Relaxed crystal structures

GeP2Se6 (R3), relaxed in r2SCAN+rVV10:
{"group": "R3", "cell": {"a": 6.244, "c": 19.825}, "sites": [["Ge", "3a", 0, 0, 0], ["P", "3a", 0, 0, 0.2759], ["P", "3a", 0, 0, 0.3879], ["Se", "9b", 0.0048, 0.3181, 0.084], ["Se", "9b", 0.005, 0.6906, 0.9147]]}
